Relaxed structures: P-3m1 HfSe2(0001) on F-43m InSb(110)

10 cells of HfSe2(0001) on 4 of InSb(110), with [1-100] along [001]; the film is strained by +0.4% and −1.7% in the plane and +1.0% along its normal. The learned potential PET-MAD placed the film on the substrate, for up to three pairs of terminations. DFT then relaxed up to 6 Å on each side of the interface, with the rest of the substrate held and the rest of the film rigid, and the same atoms of each slab alone.

The interface (40 Hf, 40 In, 40 Sb and 80 Se atoms), relaxed in r2SCAN+rVV10:
200
Lattice="0 6.5275 0 -18.4626 0 0 0 0 60.48" pbc="T T F"
Sb -13.847 5.098 7.142
Sb -9.231 5.098 7.142
Sb -4.616 5.098 7.142
Sb 0 5.098 7.142
In -16.158 3.734 7.959
In -11.542 3.734 7.959
In -6.927 3.734 7.959
In -2.311 3.734 7.959
In -18.456 6.472 9.643
In -13.841 6.472 9.643
In -9.225 6.472 9.643
In -4.609 6.472 9.643
Sb -16.149 1.583 9.737
Sb -11.533 1.583 9.737
Sb -6.917 1.583 9.737
Sb -2.302 1.583 9.737
In -16.155 3.264 12.012
In -11.539 3.264 12.012
In -6.923 3.264 12.012
In -2.308 3.264 12.012
Sb -13.847 4.896 12.012
Sb -9.231 4.896 12.012
Sb -4.616 4.896 12.012
Sb 0 4.896 12.012
In -13.847 0 14.319
In -9.231 0 14.319
In -4.616 0 14.319
In 0 0 14.319
Sb -16.155 1.632 14.319
Sb -11.539 1.632 14.319
Sb -6.923 1.632 14.319
Sb -2.308 1.632 14.319
In -16.155 3.264 16.627
In -11.539 3.264 16.627
In -6.923 3.264 16.627
In -2.308 3.264 16.627
Sb -13.847 4.896 16.627
Sb -9.231 4.896 16.627
Sb -4.616 4.896 16.627
Sb 0 4.896 16.627
In -13.847 0 18.935
In -9.231 0 18.935
In -4.616 0 18.935
In 0 0 18.935
Sb -16.155 1.632 18.935
Sb -11.539 1.632 18.935
Sb -6.923 1.632 18.935
Sb -2.308 1.632 18.935
In -16.155 3.264 21.243
In -11.539 3.264 21.243
In -6.923 3.264 21.243
In -2.308 3.264 21.243
Sb -13.847 4.896 21.243
Sb -9.231 4.896 21.243
Sb -4.616 4.896 21.243
Sb 0 4.896 21.243
In -13.847 0 23.551
In -9.231 0 23.551
In -4.616 0 23.551
In 0 0 23.551
Sb -16.155 1.632 23.551
Sb -11.539 1.632 23.551
Sb -6.923 1.632 23.551
Sb -2.308 1.632 23.551
Sb -13.856 4.828 25.816
Sb -9.241 4.832 25.819
Sb -4.624 4.838 25.824
Sb -0.008 4.831 25.818
In -16.167 3.19 25.924
In -11.544 3.19 25.923
In -6.928 3.196 25.92
In -2.321 3.196 25.921
In -18.458 0.432 27.632
In -13.862 0.437 27.616
In -9.262 0.43 27.635
In -4.626 0.429 27.654
Sb -16.158 1.838 28.412
Sb -11.562 1.836 28.41
Sb -6.945 1.816 28.387
Sb -2.307 1.82 28.39
Se -8.387 0.009 31.524
Se -4.687 0.018 31.514
Se -0.988 0.006 31.526
Se -13.918 3.248 31.53
Se -17.617 3.259 31.541
Se -10.22 3.261 31.543
Se -15.762 6.512 31.541
Se -12.076 6.514 31.54
Se -6.531 3.276 31.558
Se -2.843 3.274 31.557
Hf -15.767 2.156 33.114
Hf -12.069 2.158 33.115
Hf -8.375 2.18 33.119
Hf -4.688 2.193 33.118
Hf -1 2.176 33.119
Hf -17.614 5.42 33.107
Hf -13.918 5.409 33.109
Hf -10.223 5.423 33.106
Hf -6.532 5.442 33.098
Hf -2.842 5.44 33.099
Se -17.613 1.061 34.672
Se -13.918 1.055 34.67
Se -10.223 1.062 34.672
Se -6.53 1.07 34.673
Se -2.844 1.07 34.673
Se -15.766 4.319 34.674
Se -12.07 4.321 34.674
Se -8.376 4.345 34.675
Se -0.999 4.341 34.676
Se -4.688 4.358 34.675
Se -17.61 3.228 37.762
Se -13.917 3.228 37.762
Se -10.224 3.228 37.762
Se -6.532 3.228 37.762
Se -2.839 3.228 37.762
Se -15.763 6.492 37.762
Se -12.071 6.492 37.762
Se -8.378 6.492 37.762
Se -4.686 6.492 37.762
Se -0.993 6.492 37.762
Hf -15.763 2.13 39.331
Hf -12.071 2.13 39.331
Hf -8.378 2.13 39.331
Hf -4.686 2.13 39.331
Hf -0.993 2.13 39.331
Hf -17.61 5.394 39.331
Hf -13.917 5.394 39.331
Hf -10.225 5.394 39.331
Hf -6.532 5.394 39.331
Hf -2.84 5.394 39.331
Se -17.61 1.033 40.901
Se -13.917 1.033 40.901
Se -10.225 1.033 40.901
Se -6.532 1.033 40.901
Se -2.84 1.033 40.901
Se -15.763 4.297 40.901
Se -12.071 4.297 40.901
Se -8.378 4.297 40.901
Se -4.686 4.297 40.901
Se -0.993 4.297 40.901
Se -17.61 3.228 44.013
Se -13.917 3.228 44.013
Se -10.224 3.228 44.013
Se -6.532 3.228 44.013
Se -2.839 3.228 44.013
Se -15.763 6.492 44.013
Se -12.071 6.492 44.013
Se -8.378 6.492 44.013
Se -4.686 6.492 44.013
Se -0.993 6.492 44.013
Hf -15.763 2.13 45.582
Hf -12.071 2.13 45.582
Hf -8.378 2.13 45.582
Hf -4.686 2.13 45.582
Hf -0.993 2.13 45.582
Hf -17.61 5.394 45.582
Hf -13.917 5.394 45.582
Hf -10.225 5.394 45.582
Hf -6.532 5.394 45.582
Hf -2.84 5.394 45.582
Se -17.61 1.033 47.152
Se -13.917 1.033 47.152
Se -10.225 1.033 47.152
Se -6.532 1.033 47.152
Se -2.84 1.033 47.152
Se -15.763 4.297 47.152
Se -12.071 4.297 47.152
Se -8.378 4.297 47.152
Se -4.686 4.297 47.152
Se -0.993 4.297 47.152
Se -17.615 3.205 50.242
Se -13.922 3.205 50.242
Se -10.23 3.205 50.242
Se -6.537 3.205 50.242
Se -2.845 3.205 50.242
Se -15.768 6.469 50.242
Se -12.076 6.469 50.242
Se -8.383 6.469 50.242
Se -4.691 6.469 50.242
Se -0.998 6.469 50.242
Hf -15.77 2.114 51.804
Hf -12.077 2.114 51.804
Hf -8.385 2.114 51.804
Hf -4.692 2.114 51.804
Hf -1 2.114 51.804
Hf -17.616 5.378 51.804
Hf -13.924 5.378 51.804
Hf -10.231 5.378 51.804
Hf -6.538 5.378 51.804
Hf -2.846 5.378 51.804
Se -17.611 1.005 53.367
Se -13.918 1.005 53.367
Se -10.226 1.005 53.367
Se -6.533 1.005 53.367
Se -2.841 1.005 53.367
Se -15.764 4.269 53.367
Se -12.072 4.269 53.367
Se -8.379 4.269 53.367
Se -4.687 4.269 53.367
Se -0.994 4.269 53.367

The strained slab of P-3m1 HfSe2(0001) alone (40 Hf and 80 Se atoms), relaxed in r2SCAN+rVV10:
120
Lattice="0 6.5275 0 -18.4626 0 0 0 0 35.84" pbc="T T F"
Se -17.611 3.252 7.004
Se -13.92 3.252 7.005
Se -10.228 3.253 7.005
Se -6.534 3.253 7.005
Se -2.843 3.252 7.005
Se -15.766 6.515 7.004
Se -12.074 6.517 7.005
Se -8.381 6.516 7.005
Se -4.688 6.516 7.005
Se -0.995 6.516 7.005
Hf -15.766 2.146 8.569
Hf -12.075 2.147 8.57
Hf -4.69 2.146 8.571
Hf -0.997 2.147 8.567
Hf -8.382 2.15 8.567
Hf -17.612 5.41 8.57
Hf -13.92 5.41 8.569
Hf -10.227 5.414 8.57
Hf -6.534 5.412 8.571
Hf -2.841 5.411 8.568
Se -17.612 1.055 10.13
Se -13.919 1.056 10.132
Se -10.226 1.056 10.13
Se -6.535 1.056 10.131
Se -2.841 1.056 10.131
Se -15.765 4.319 10.131
Se -12.073 4.32 10.131
Se -8.38 4.318 10.13
Se -4.688 4.32 10.132
Se -0.995 4.319 10.131
Se -17.609 3.236 13.23
Se -13.917 3.236 13.23
Se -10.224 3.236 13.23
Se -6.532 3.236 13.23
Se -2.839 3.236 13.23
Se -15.763 6.5 13.23
Se -12.071 6.5 13.23
Se -8.378 6.5 13.23
Se -4.686 6.5 13.23
Se -0.993 6.5 13.23
Hf -15.763 2.138 14.8
Hf -12.071 2.138 14.8
Hf -8.378 2.138 14.8
Hf -4.686 2.138 14.8
Hf -0.993 2.138 14.8
Hf -17.61 5.402 14.8
Hf -13.917 5.402 14.8
Hf -10.224 5.402 14.8
Hf -6.532 5.402 14.8
Hf -2.839 5.402 14.8
Se -17.61 1.041 16.369
Se -13.917 1.041 16.369
Se -10.225 1.041 16.369
Se -6.532 1.041 16.369
Se -2.84 1.041 16.369
Se -15.763 4.305 16.369
Se -12.071 4.305 16.369
Se -8.378 4.305 16.369
Se -4.686 4.305 16.369
Se -0.993 4.305 16.369
Se -17.609 3.236 19.482
Se -13.917 3.236 19.482
Se -10.224 3.236 19.482
Se -6.532 3.236 19.482
Se -2.839 3.236 19.482
Se -15.763 6.5 19.482
Se -12.071 6.5 19.482
Se -8.378 6.5 19.482
Se -4.686 6.5 19.482
Se -0.993 6.5 19.482
Hf -15.763 2.138 21.051
Hf -12.071 2.138 21.051
Hf -8.378 2.138 21.051
Hf -4.686 2.138 21.051
Hf -0.993 2.138 21.051
Hf -17.61 5.402 21.051
Hf -13.917 5.402 21.051
Hf -10.224 5.402 21.051
Hf -6.532 5.402 21.051
Hf -2.839 5.402 21.051
Se -17.61 1.041 22.62
Se -13.917 1.041 22.62
Se -10.225 1.041 22.62
Se -6.532 1.041 22.62
Se -2.84 1.041 22.62
Se -15.763 4.305 22.62
Se -12.071 4.305 22.62
Se -8.378 4.305 22.62
Se -4.686 4.305 22.62
Se -0.993 4.305 22.62
Se -17.614 3.213 25.71
Se -13.922 3.213 25.71
Se -10.229 3.213 25.71
Se -6.537 3.213 25.71
Se -2.844 3.213 25.71
Se -15.768 6.477 25.71
Se -12.076 6.477 25.71
Se -8.383 6.477 25.71
Se -4.691 6.477 25.71
Se -0.998 6.477 25.71
Hf -15.77 2.122 27.273
Hf -12.077 2.122 27.273
Hf -8.385 2.122 27.273
Hf -4.692 2.122 27.273
Hf -1 2.122 27.273
Hf -17.616 5.385 27.273
Hf -13.923 5.385 27.273
Hf -10.231 5.385 27.273
Hf -6.538 5.385 27.273
Hf -2.846 5.385 27.273
Se -17.611 1.013 28.836
Se -13.918 1.013 28.836
Se -10.225 1.013 28.836
Se -6.533 1.013 28.836
Se -2.84 1.013 28.836
Se -15.764 4.277 28.836
Se -12.072 4.277 28.836
Se -8.379 4.277 28.836
Se -4.687 4.277 28.836
Se -0.994 4.277 28.836
